Relaxed surfaces of PbY8Ta3O21 (C2)

Miller indices refer to the conventional cell with roughly a = 10.5 Å, b = 22.7 Å, c = 7.4 Å, beta = 90.2°. A slab's termination, or an adsorbate's site, needn't be the most stable one. Unless it was free, the lattice is the bulk crystal's, which may come from another functional.

A (001) slab (84 O, 4 Pb, 12 Ta and 32 Y atoms), relaxed in r2SCAN with the first 60 atoms held:
132
Lattice="10.4926 0 0 5.2463 11.3364 0 0 0 30.8769" pbc="T T F"
O 1.241 2.119 11.865
O 6.523 6.172 11.935
O 11.743 9.736 11.885
O 11.797 5.059 12.03
O 6.512 9.106 11.963
O 6.611 1.219 12.051
O 3.756 3.779 13.369
O 6.766 3.777 13.367
Y 2.788 1.78 13.511
Y 8.059 5.532 13.484
O 11.915 7.527 13.524
O 9.094 7.577 13.54
Y 13.219 9.278 13.535
Y 8.021 2.032 13.632
O 9.768 3.751 13.557
Y 2.721 5.768 13.63
O 4.506 7.573 13.564
Y 8.038 9.555 13.605
O 9.74 11.294 13.563
O 1.374 0.02 13.734
O 14.392 11.3 13.671
O 1.378 2.59 15.069
O 6.577 6.207 15.096
O 6.553 1.362 15.191
O 6.488 9.057 15.213
O 11.751 9.818 15.16
O 11.721 5.399 15.288
Pb 5.2 3.633 15.425
Ta 10.447 3.82 15.425
Y 10.447 7.422 15.425
Ta 5.2 7.471 15.425
Pb 5.2 10.949 15.425
Ta 10.447 11.282 15.425
O 9.172 5.399 15.562
O 14.405 9.057 15.638
O 3.848 1.362 15.659
O 9.142 9.818 15.69
O 9.022 2.59 15.781
O 3.823 6.207 15.755
O 9.027 0.02 17.117
Y 2.38 2.032 17.219
Y 7.68 5.768 17.22
Y 12.855 9.555 17.246
O 6.502 11.3 17.179
Y 7.613 1.78 17.34
O 11.126 3.751 17.293
O 8.979 7.527 17.327
O 5.895 7.573 17.287
O 11.799 7.577 17.311
Y 7.675 9.278 17.316
O 11.153 11.294 17.288
Y 12.834 5.532 17.367
O 3.635 3.777 17.483
O 6.645 3.779 17.482
O 3.79 1.219 18.8
O 9.096 5.059 18.82
O 3.877 6.172 18.916
O 14.381 9.106 18.887
O 9.159 2.119 18.986
O 9.151 9.736 18.966
O 6.576 6.297 7.714
O 6.476 9.166 7.917
Pb 5.119 11.008 8.004
Ta 5.272 7.56 8.095
O 14.361 9.088 8.123
O 3.763 6.459 8.338
O 1.382 0.037 9.849
O 8.983 0.045 9.839
O 11.235 3.736 9.782
Y 7.555 5.817 9.81
Y 12.899 9.49 9.84
O 11.257 11.309 9.781
Y 12.888 5.58 9.905
O 5.875 7.564 9.889
Y 7.564 9.271 9.945
Y 2.36 2.087 10.021
O 3.655 3.779 10.02
O 8.809 7.534 10.014
O 6.782 3.74 10.092
O 11.942 7.548 10.085
Y 7.532 1.704 10.156
O 9.116 5.113 11.332
O 3.898 1.344 11.393
O 14.401 9.069 11.443
O 9.18 2.164 11.547
O 3.92 6.124 11.48
O 9.151 9.805 11.45
Ta 10.48 11.262 11.545
Ta 10.461 3.779 11.551
Y 5.182 4.086 11.603
Y 10.424 7.758 11.636
Y 10.451 0.157 11.698
Ta 5.183 7.628 11.768
Ta 5.197 0.01 19.094
Y 10.435 7.817 19.074
Y 10.486 0.037 19.243
Ta 10.454 3.658 19.227
Y 5.242 4.191 19.195
O 1.254 2.201 19.289
Ta 5.107 7.647 19.344
O 11.73 9.785 19.314
O 6.489 1.384 19.442
O 6.476 6.128 19.444
O 6.485 9.056 19.432
O 11.747 5.113 19.456
Y 8.153 5.511 20.827
O 11.863 7.529 20.847
O 9.037 7.629 20.84
O 14.205 11.274 20.794
O 1.55 0.055 20.875
Y 13.238 9.337 20.934
Y 8.008 9.641 20.93
Y 2.712 1.862 21.033
Y 8.015 1.876 20.995
O 4.057 3.785 20.973
O 6.782 3.801 21.035
O 9.769 11.252 20.969
O 9.655 3.681 21.116
Y 2.632 5.678 21.089
O 4.355 7.614 21.094
O 12.126 3.601 21.837
O 6.543 1.235 22.591
Y 10.492 7.717 22.557
O 11.75 9.778 22.608
Ta 10.363 11.178 22.736
Ta 10.678 4.414 22.843
O 9.252 5.76 22.753
Pb 5.386 3.256 22.861
O 11.878 5.943 23.029
O 9.165 9.667 22.991
O 3.938 1.35 23.054
O 10.391 3.455 24.289

A (100) slab (84 O, 4 Pb, 12 Ta and 32 Y atoms), relaxed in r2SCAN with the first 54 atoms held:
132
Lattice="7.4456 0 0 0 22.6728 0 0 0 28.2103" pbc="T T F"
O 1.844 0.042 12.194
O 1.85 7.585 12.167
O 1.843 15.1 12.182
O 7.161 1.518 12.786
O 3.885 1.6 12.767
O 1.865 3.76 12.84
O 7.288 5.937 12.756
O 4.03 6.277 12.822
O 3.865 9.218 12.758
O 1.734 11.373 12.789
O 3.963 13.567 12.783
O 7.213 13.616 12.769
O 3.935 16.501 12.794
O 7.191 21.311 12.833
O 5.523 3.809 12.944
O 7.069 8.747 12.905
O 5.734 11.317 12.896
O 7.095 16.466 12.858
O 2.036 18.894 12.933
O 4.051 21.454 12.882
O 5.367 18.896 13.041
Y 1.797 1.781 13.896
Y 1.918 5.804 13.875
Y 1.77 9.304 13.913
Y 1.891 20.893 13.9
Y 1.867 13.395 13.962
Y 1.771 16.905 13.967
Y 5.53 2.058 14.248
Y 5.626 5.569 14.243
Y 5.506 9.557 14.31
Y 5.6 13.118 14.314
Y 5.479 17.141 14.335
Y 5.627 20.64 14.297
O 2.03 7.559 15.169
O 5.361 7.558 15.277
O 3.346 10.118 15.328
O 1.874 15.145 15.266
O 0.328 20.083 15.305
O 1.664 22.653 15.314
O 5.663 0.036 15.422
O 3.434 2.231 15.427
O 0.184 2.279 15.441
O 0.302 5.13 15.352
O 3.462 5.165 15.416
O 0.206 9.975 15.377
O 0.237 12.855 15.424
O 3.512 12.937 15.443
O 5.532 15.096 15.37
O 3.367 17.613 15.389
O 0.109 17.273 15.455
O 3.532 20.554 15.452
O 5.554 3.764 16.028
O 5.553 11.379 16.016
O 5.547 18.922 16.043
O 5.475 0.02 7.988
O 5.62 7.558 7.993
O 5.53 15.096 7.961
Y 5.556 1.673 9.21
Y 5.497 5.923 9.249
Y 5.722 9.176 9.242
Y 5.558 13.476 9.196
Y 5.577 16.741 9.211
Y 5.476 21.066 9.247
O 5.349 18.878 9.916
O 5.497 3.797 10.087
O 5.724 11.34 10.12
O 0.18 16.465 10.072
O 3.571 1.647 10.243
O 0.135 1.66 10.216
O 3.463 6.178 10.166
O 0.253 8.966 10.206
O 3.7 9.268 10.233
O 0.172 13.466 10.227
O 3.576 13.483 10.195
O 3.577 16.583 10.249
O 3.476 21.223 10.226
O 0.087 21.29 10.153
O 0.041 5.886 10.257
O 5.558 0.081 10.871
O 5.571 7.563 10.857
O 5.578 15.049 10.86
Ta 0.042 0.126 11.372
Ta 0.033 7.529 11.431
Ta 3.655 7.594 11.392
Ta 3.651 14.988 11.405
Ta 3.653 22.664 11.418
Ta 0.023 15.238 11.453
Pb 7.348 19.237 11.509
Y 3.79 3.483 11.565
Y 7.279 3.944 11.557
Y 3.881 11.122 11.558
Pb 7.365 11.777 11.569
Y 3.806 18.499 11.576
Pb 0.032 0.44 16.642
Y 3.591 7.163 16.634
Y 3.607 14.819 16.646
Pb 0.049 7.901 16.701
Y 0.118 15.28 16.653
Y 3.516 22.458 16.652
Ta 3.746 3.651 16.805
Ta 7.374 3.902 16.757
Ta 3.744 11.328 16.792
Ta 7.355 11.462 16.838
Ta 3.742 18.931 16.818
Ta 7.364 18.866 16.78
O 1.839 11.417 17.339
O 1.819 3.713 17.35
O 1.826 18.9 17.354
O 3.821 2.147 18.016
O 7.225 2.13 17.983
O 3.82 5.246 17.962
O 3.921 9.887 17.984
O 3.826 12.983 17.967
O 7.262 12.996 17.995
O 7.356 17.223 17.954
O 3.934 17.515 18.045
O 7.144 20.302 18.004
O 3.697 20.604 17.977
O 1.673 0.004 18.09
O 7.217 5.129 18.139
O 7.31 9.954 18.057
O 1.9 15.133 18.124
O 2.048 7.542 18.294
Y 1.839 2.14 19.014
Y 1.82 5.404 18.999
Y 1.922 9.73 18.963
Y 1.841 13.009 19
Y 1.9 17.259 18.961
Y 1.675 20.512 18.968
O 1.867 3.76 20.25
O 1.922 11.356 20.222
O 1.777 18.894 20.218

A (001) slab (84 O, 4 Pb, 12 Ta and 32 Y atoms), relaxed in r2SCAN with the first 54 atoms held:
132
Lattice="10.4926 0 0 5.2463 11.3364 0 0 0 30.165" pbc="T T F"
O 1.241 2.119 11.865
O 6.523 6.172 11.935
O 11.743 9.736 11.885
O 11.797 5.059 12.03
O 6.512 9.106 11.963
O 6.611 1.219 12.051
O 3.756 3.779 13.369
O 6.766 3.777 13.367
Y 2.788 1.78 13.511
Y 8.059 5.532 13.484
O 11.915 7.527 13.524
O 9.094 7.577 13.54
Y 13.219 9.278 13.535
Y 8.021 2.032 13.632
O 9.768 3.751 13.557
Y 2.721 5.768 13.63
O 4.506 7.573 13.564
Y 8.038 9.555 13.605
O 9.74 11.294 13.563
O 1.374 0.02 13.734
O 14.392 11.3 13.671
O 1.378 2.59 15.069
O 6.577 6.207 15.096
O 6.553 1.362 15.191
O 6.488 9.057 15.213
O 11.751 9.818 15.16
O 11.721 5.399 15.288
Pb 5.2 3.633 15.425
Ta 10.447 3.82 15.425
Y 10.447 7.422 15.425
Ta 5.2 7.471 15.425
Pb 5.2 10.949 15.425
Ta 10.447 11.282 15.425
O 9.172 5.399 15.562
O 14.405 9.057 15.638
O 3.848 1.362 15.659
O 9.142 9.818 15.69
O 9.022 2.59 15.781
O 3.823 6.207 15.755
O 9.027 0.02 17.117
Y 2.38 2.032 17.219
Y 7.68 5.768 17.22
Y 12.855 9.555 17.246
O 6.502 11.3 17.179
Y 7.613 1.78 17.34
O 11.126 3.751 17.293
O 8.979 7.527 17.327
O 5.895 7.573 17.287
O 11.799 7.577 17.311
Y 7.675 9.278 17.316
O 11.153 11.294 17.288
Y 12.834 5.532 17.367
O 3.635 3.777 17.483
O 6.645 3.779 17.482
O 11.524 3.526 6.875
O 6.497 1.298 7.717
O 6.446 8.965 7.726
O 6.48 6.026 7.775
O 11.601 9.659 7.794
Pb 15.513 10.95 7.929
Pb 5.07 3.94 8.022
Ta 10.309 3.924 8.09
O 9.604 5.687 8.064
Ta 5.282 7.493 8.12
Ta 10.506 11.297 8.087
Y 10.241 7.903 8.239
O 3.774 1.138 8.255
O 9.022 2.643 8.309
O 3.812 6.195 8.315
O 14.41 8.917 8.261
O 9.133 9.774 8.29
Y 7.589 1.776 9.744
O 11.318 3.778 9.742
Y 7.706 5.781 9.69
Y 12.9 9.512 9.72
O 1.238 0.007 9.838
Y 2.508 1.929 9.819
Y 7.603 9.399 9.768
O 3.721 3.776 9.939
O 6.557 3.824 9.891
O 11.725 7.52 9.862
O 5.953 7.551 9.881
O 11.167 11.303 9.862
O 14.145 11.33 9.853
Y 12.981 5.599 9.98
O 8.907 7.587 9.962
O 9.134 5.018 11.28
O 3.875 1.306 11.406
O 14.361 8.987 11.422
O 9.17 2.187 11.489
O 3.929 6.103 11.518
O 9.154 9.78 11.518
Y 10.383 0.183 11.619
Ta 10.47 3.701 11.691
Y 5.235 4.136 11.71
Y 10.436 7.837 11.731
Ta 10.473 11.305 11.737
Ta 5.245 7.677 11.758
O 3.801 1.247 18.807
O 9.147 5.107 18.813
O 14.4 8.999 18.827
O 9.186 2.199 18.923
O 9.194 9.764 18.932
O 3.926 6.085 18.95
Y 5.284 4.035 19.149
Y 10.489 0.108 19.214
Y 10.469 7.752 19.185
Ta 5.209 0.007 19.262
O 1.254 2.196 19.336
Ta 10.488 3.741 19.259
Ta 5.23 7.581 19.262
O 6.495 1.441 19.427
O 11.785 5.177 19.445
O 6.528 6.082 19.361
O 6.517 9.056 19.396
O 11.753 9.807 19.357
Y 8.165 5.479 20.731
Y 13.378 9.278 20.74
Y 2.817 1.676 20.788
Y 8.094 2.071 20.804
O 8.89 7.553 20.837
Y 8.103 9.602 20.812
O 14.141 11.335 20.806
O 3.841 3.769 20.858
O 6.81 3.809 20.887
Y 2.795 5.861 20.878
O 12.037 7.573 20.901
O 6.77 11.323 20.912
O 9.703 3.75 21.028
O 4.473 7.604 21.046
O 9.696 11.32 21.05
O 2.731 3.742 21.84

A (130) slab (84 O, 4 Pb, 12 Ta and 32 Y atoms), relaxed in r2SCAN with the first 55 atoms held:
132
Lattice="7.4456 0 0 -0.0486 19.3965 0 0 0 27.6865" pbc="T T F"
O 7.063 10.26 11.596
Ta 7.413 1.92 11.843
Y 5.514 5.336 11.834
Ta 7.397 8.405 11.817
Ta 3.658 14.857 11.835
O 7.021 16.669 11.755
Ta 3.69 1.901 11.87
Y 1.78 4.888 11.853
Y 1.739 11.416 11.888
Y 5.447 11.852 11.912
Ta 7.381 14.795 11.921
Y 1.721 17.813 11.892
Y 5.458 18.282 11.919
Ta 3.674 8.298 11.965
O 3.346 0.04 12.059
O 3.334 12.984 12.144
O 0.157 19.392 12.203
O 1.828 2.491 12.27
O 1.81 8.913 12.309
O 1.801 15.391 12.266
O 0.168 6.433 12.352
O 3.418 6.394 12.383
O 0.076 12.839 12.458
O 4.035 2.312 13.695
O 3.982 15.158 13.71
O 7.175 2.189 13.782
O 3.931 8.505 13.904
O 7.181 8.522 13.857
O 7.24 14.906 13.947
O 1.982 17.812 14.041
O 1.647 4.986 14.143
O 1.841 11.442 14.075
O 5.312 17.899 14.106
O 5.647 5.106 14.161
O 5.5 11.498 14.176
Pb 7.397 6.372 14.639
Y 1.875 2.81 14.745
Y 1.835 9.361 14.733
Y 1.87 15.736 14.709
Y 7.381 12.69 14.844
Pb 7.365 19.162 14.836
Y 3.674 6.061 15.07
Y 5.577 15.897 15.116
Y 5.611 2.985 15.182
Y 5.568 9.484 15.164
Y 3.658 12.465 15.156
Y 3.642 18.851 15.267
O 1.701 7.227 15.688
O 2.02 0.857 15.802
O 5.701 7.281 15.797
O 1.817 13.701 15.763
O 5.475 13.815 15.784
O 5.351 0.946 15.864
O 3.516 3.871 15.927
O 3.48 10.295 15.971
O 7.391 13.08 7.751
O 7.351 19.224 7.758
O 7.413 6.289 7.902
O 2.049 9.336 7.932
O 1.817 15.992 7.911
O 1.807 3.044 7.975
O 5.625 2.994 8.227
O 5.38 9.286 8.172
Pb 0.049 10.693 8.346
O 5.854 16.081 8.327
Pb 0.174 17.233 8.411
Y 1.764 1.01 8.575
Y 1.785 7.32 8.599
Y 1.756 13.746 8.636
Y 7.432 4.263 8.75
Y 5.784 1.011 9.041
Y 5.852 7.414 8.989
Y 5.874 13.884 9.049
Y 3.712 3.846 9.06
Y 3.702 10.216 9.146
Y 3.759 16.843 9.124
O 5.325 5.401 9.626
O 1.995 11.779 9.648
O 1.835 18.159 9.583
O 1.943 5.249 9.682
O 5.242 11.943 9.673
O 3.6 14.689 9.741
O 5.171 18.429 9.661
O 3.538 1.675 9.765
O 0.286 1.633 9.93
O 0.318 8.048 9.999
O 3.426 8.036 10.021
O 0.37 14.44 10.099
O 3.888 3.82 11.343
O 7.155 3.833 11.32
O 5.568 1.395 11.449
O 3.833 16.78 11.36
O 5.558 7.779 11.507
O 5.543 14.291 11.474
O 3.922 10.222 11.552
O 0.209 10.368 15.983
O 0.274 16.675 16.033
O 0.304 3.646 16.091
O 3.476 16.686 16.064
O 3.683 6.091 17.213
O 3.768 12.428 17.429
O 5.597 3.326 17.492
O 5.555 9.725 17.46
O 5.559 16.223 17.478
O 3.732 18.897 17.553
Ta 7.416 10.39 17.827
Ta -0.014 16.835 17.838
Ta 0.045 3.883 17.885
O 7.005 12.283 17.943
O 7.032 18.764 17.931
Y 1.82 0.521 18
Y 5.42 0.943 17.998
Ta 3.738 4.061 18.007
O 7.075 5.782 18.05
Y 1.731 6.963 17.965
Y 5.373 7.247 18.043
Y 1.793 13.431 17.988
Y 5.397 13.892 17.963
Ta 3.699 10.418 18.121
Ta 3.681 16.875 18.185
O 1.837 4.533 18.37
O 3.339 8.499 18.419
O 0.22 8.573 18.421
O 1.761 10.957 18.376
O 3.411 2.173 18.462
O 3.362 14.949 18.477
O 0.205 15.013 18.45
O 1.755 17.417 18.463
O 0.232 2.114 18.585
O 4.565 5.034 19.292
O 4.514 11.001 19.579
O 4.556 17.418 19.629

A (11-1) slab (84 O, 4 Pb, 12 Ta and 32 Y atoms), relaxed in r2SCAN with the first 55 atoms held:
132
Lattice="12.4915 0 0 -4.3971 12.0713 0 0 0 28.2779" pbc="T T F"
O 0.742 5.721 11.813
Pb 1.084 0.373 11.934
O 4.368 3.319 11.879
Ta -1.042 6.435 11.955
O 9.467 6.919 12.128
O 6.14 9.575 12.053
O 10.946 0.443 12.287
O 1.808 9.859 12.325
O 6.548 1.377 12.451
Y 1.98 3.957 12.463
Y -0.334 10.271 12.512
O -0.382 8.038 12.795
O -2.574 10.191 12.782
Ta 4.567 1.641 12.929
O 4.964 7.396 12.94
Y 2.673 7.788 13.016
O 7.496 4.919 13.269
Y 5.168 5.172 13.294
O 11.024 2.977 13.523
Y 2.849 11.376 13.5
O 2.841 2.004 13.632
O 3.032 5.532 13.561
O 7.57 8.144 13.737
Pb 7.723 2.791 13.83
O -1.297 5.796 13.812
Ta 5.857 8.948 13.924
O 4.951 0.031 14.031
O 3.885 9.456 14.091
O 5.466 2.954 14.228
Y 8.901 6.43 14.403
O 0.557 0.269 14.468
Y 10.938 0.752 14.51
O 1.019 3.878 14.508
O 8.589 0.896 14.573
O 6.395 10.572 14.754
Ta -0.95 4.182 14.92
O -0.463 9.915 14.977
Y -2.836 10.331 15.009
O 1.892 7.553 15.166
Y -0.398 7.651 15.171
O -2.535 8.067 15.349
O 5.042 5.396 15.535
Y 1.607 1.845 15.555
O 9.827 4.573 15.678
O 5.537 8.306 15.785
O 2.195 10.875 15.766
Y 2.32 5.373 15.853
Ta 0.33 11.485 15.913
O -0.727 2.522 15.992
O 2.832 0.004 16.08
O 7.497 2.896 16.061
O -0.051 5.53 16.15
O 7.675 6.295 16.278
Y 3.244 8.921 16.321
Y 5.267 3.235 16.49
O -1.421 7.584 7.668
O -1.178 10.527 7.96
O 0.441 4.687 8.606
Y -1.585 5.609 8.671
O 1.155 8.463 8.75
Y -3.325 10.798 8.668
O 3.932 2.574 8.861
O 9.014 4.859 8.927
Ta -0.76 8.85 8.857
O 1.81 0.627 9.171
Y 1.586 2.913 9.2
Y 4.129 0.13 9.304
O 6.302 -0.001 9.446
O 4.835 9.915 9.736
O 4.92 5.713 9.791
Y 1.525 6.384 9.792
O -2.573 9.187 9.806
O 9.851 0.917 9.919
Ta 4.681 3.895 10.005
O -0.686 7.161 10.141
O 6.488 3.408 10.171
Y 2.322 9.952 10.151
O 7.596 10.832 10.19
O 2.667 4.437 10.306
O -0.019 10.188 10.327
Y 7.627 1.405 10.47
O 7.259 7.191 10.638
Y 5.241 7.846 10.616
O 2.961 7.772 10.809
Ta 5.738 11.287 10.796
Y 8.275 5.175 10.85
O 10.723 4.83 11.012
O 0.605 2.642 11.128
Y 10.824 2.569 11.364
O 3.923 0.53 11.524
Y 8.44 8.802 11.561
O 3.944 11.542 11.582
O 8.708 2.896 11.87
O 2.952 3.246 16.688
O 5.358 1.031 16.795
O 10.565 0.338 16.882
Y 6.434 10.134 16.948
Y 8.255 0.687 16.972
Ta 5.823 6.636 17.086
O 3.804 6.915 17.143
O 8.743 10.096 17.058
Y 8.524 4.419 17.382
O -0.309 7.942 17.375
Pb 9.213 8.023 17.626
O 4.412 10.437 17.584
O -0.051 10.803 17.72
Ta 11.412 2.004 17.773
O 0.578 1.012 17.862
O 6.338 4.778 17.863
O 7.011 8.104 17.94
O 9.549 2.444 18.036
O 1.785 5.302 18.118
Y -2.263 11.435 18.234
Y -0.357 5.841 18.321
O 9.839 6.144 18.261
O 2.135 8.866 18.358
O -0.348 3.499 18.659
O 4.846 2.905 18.83
O 7.263 0.348 18.889
Y 2.487 3.145 18.852
Y 5.11 0.56 19.038
Ta 0.163 9.018 18.967
O -1.871 9.283 19.031
O 5.206 6.54 19.1
Y 2.862 6.778 19.153
O 2.961 1.001 19.313
Ta 5.319 4.631 19.665
Pb 3.317 10.434 19.656
O 0.52 7.347 19.822
O 0.789 10.485 20.064
O 3.453 4.755 20.169
O 6.436 4.366 20.981

A (111) slab (84 O, 4 Pb, 12 Ta and 32 Y atoms), relaxed in r2SCAN with the first 54 atoms held:
132
Lattice="12.4915 0 0 4.4164 12.1041 0 0 0 28.1987" pbc="T T F"
Y 0.435 0.802 11.94
O 5.035 7.331 11.883
O 13.115 6.646 11.954
O 8.37 9.4 12.087
O 5.445 3.805 12.199
O 8.794 6.491 12.29
Ta 3.476 3.332 12.394
O 10.556 0.216 12.462
Y 5.997 9.27 12.483
O 1.762 2.501 12.591
O 10.641 11.988 12.673
Y 6.406 5.77 12.768
O 11.027 8.403 12.829
O 15.228 9.458 12.778
O 6.259 11.464 12.884
Y 8.499 11.707 13.027
Y 6.746 2.139 13.325
O 4.375 1.813 13.406
O 9.468 2.442 13.425
Ta 9.163 8.114 13.385
O 11.922 4.756 13.507
Y 9.594 4.671 13.748
O 7.268 7.809 13.917
Y 11.682 10.482 13.861
O 7.458 4.324 14.032
O 14.964 7.006 14.043
O 12.101 1.503 14.118
O 3.129 4.017 14.229
Ta 10.248 0.861 14.322
Y 12.636 6.847 14.373
O 9.387 9.791 14.437
O 8.372 0.249 14.464
O 5.168 5.975 14.638
O 4.993 9.31 14.564
Y 13.327 3.291 14.701
O 9.935 6.864 14.691
Y 15.374 9.152 15.022
O 13.024 9.057 15.146
Ta 3.385 5.665 15.296
O 15.382 11.384 15.258
Pb 5.52 11.744 15.275
O 8.434 12.08 15.431
O 6.318 2.28 15.607
Y 4.028 2.251 15.7
O 13.893 5.38 15.724
Y 6.043 7.875 15.831
O 9.39 4.478 15.991
O 1.891 1.978 16.061
O 10.983 11 16.125
O 9.963 1.497 16.188
Ta 9.003 10.473 16.266
Y 7.1 4.31 16.353
O 3.709 7.288 16.382
O 7.277 9.703 16.449
O 12.468 0.466 7.844
O 2.742 2.456 8.286
O 7.61 11.396 8.426
Y 13.056 2.221 8.795
Y 5.314 11.116 8.929
O 5.509 1.32 9.007
O 5.222 5.046 8.999
Ta 3.646 0.972 9.274
Y 2.979 4.609 9.406
O 13.3 4.441 9.547
O 3.287 6.861 9.529
O 8.513 7.514 9.564
Pb 5.342 7.057 9.662
O 6.114 9.017 9.782
Y 8.552 9.789 9.832
O 10.679 9.887 9.867
O 1.669 0.768 10.052
Y 6.054 3.255 10.098
O 10.966 6.425 10.201
O 13.687 12.031 10.209
O 14.201 8.965 10.354
O 3.821 2.694 10.546
O 7.451 5.028 10.492
Ta 9.081 6.02 10.484
Y 11.388 11.872 10.607
O 11.837 2.353 10.685
O 16.475 10.963 10.695
Y 12.045 8.434 10.828
O 8.616 11.914 10.785
Y 9.719 1.927 11.226
O 7.478 1.979 11.161
O 9.966 4.279 11.249
Pb 12.148 4.791 11.272
Ta 14.608 10.592 11.253
O 3.007 5.012 11.597
Y 2.699 7.341 11.78
O 12.683 10.381 11.897
O 11.971 3.547 16.468
O 11.831 6.794 16.568
O 4.053 4.523 16.675
Y 7.599 0.758 16.761
O 7.386 6.481 16.935
Y 9.743 6.631 16.921
Ta 10.344 3.067 17.334
O 9.735 8.849 17.34
Pb 12.379 9.356 17.325
O 5.024 11.866 17.641
Y 15.285 11.856 17.579
Y 12.976 5.327 17.737
O 8.383 2.876 17.811
O 13.251 11.457 17.808
O 3.826 2.032 17.933
O 15.467 9.58 17.933
O 5.446 8.423 17.961
O 8.696 11.145 18.093
Y 1.529 1.801 18.219
Ta 3.465 7.781 18.236
O 14.291 7.004 18.374
O 11.158 1.86 18.512
O 10.727 4.763 18.504
Y 6.484 10.472 18.487
O 6.323 1.028 18.572
O 6.248 4.535 18.609
O 1.8 3.891 18.78
Y 3.983 4.109 18.903
Y 6.645 6.886 19.017
Ta 4.571 0.737 19.446
O 4.38 6.515 19.385
O 9.049 6.86 19.359
Y 9.382 9.421 19.51
O 2.614 0.383 19.567
Y 7.079 2.866 19.639
O 7.391 8.951 19.76
Ta 9.84 5.324 20.146
O 4.926 2.446 20.315
O 9.562 11.383 20.493
O 8.546 4.129 20.737
O 11.008 5.851 21.338
